Relaxed crystal structures

LaOF (P4/nmm), relaxed in r2SCAN+rVV10:
{"group": "P4/nmm", "origin": 2, "cell": {"a": 4.062, "c": 5.801}, "sites": [["La", "2c", 0.25, 0.25, 0.2164], ["O", "2a", 0.75, 0.25, 0], ["F", "2b", 0.75, 0.25, 0.5]]}

BaLa2O2F4 (I4/mmm), relaxed in r2SCAN+rVV10:
{"group": "I4/mmm", "cell": {"a": 4.119, "c": 17.998}, "sites": [["Ba", "2a", 0, 0, 0], ["La", "4e", 0, 0, 0.3187], ["O", "4d", 0, 0.5, 0.25], ["F", "8g", 0, 0.5, 0.0902]]}

BaLa2O2F4 (P-3m1), relaxed in r2SCAN+rVV10:
{"group": "P-3m1", "cell": {"a": 4.116, "c": 10.338}, "sites": [["Ba", "1a", 0, 0, 0], ["La", "2d", "1/3", "2/3", 0.3563], ["O", "2d", "1/3", "2/3", 0.5847], ["F", "2c", 0, 0, 0.2574], ["F", "2d", "1/3", "2/3", 0.102]]}

BaLa2O2F4 (P4/nmm), relaxed in r2SCAN+rVV10:
{"group": "P4/nmm", "origin": 2, "cell": {"a": 4.119, "c": 18}, "sites": [["Ba", "2c", 0.25, 0.25, 0.0905], ["La", "2c", 0.25, 0.25, 0.7283], ["La", "2c", 0.25, 0.25, 0.4092], ["O", "4f", 0.75, 0.25, 0.3404], ["F", "2a", 0.75, 0.25, 0], ["F", "4f", 0.75, 0.25, 0.1806], ["F", "2b", 0.75, 0.25, 0.5]]}
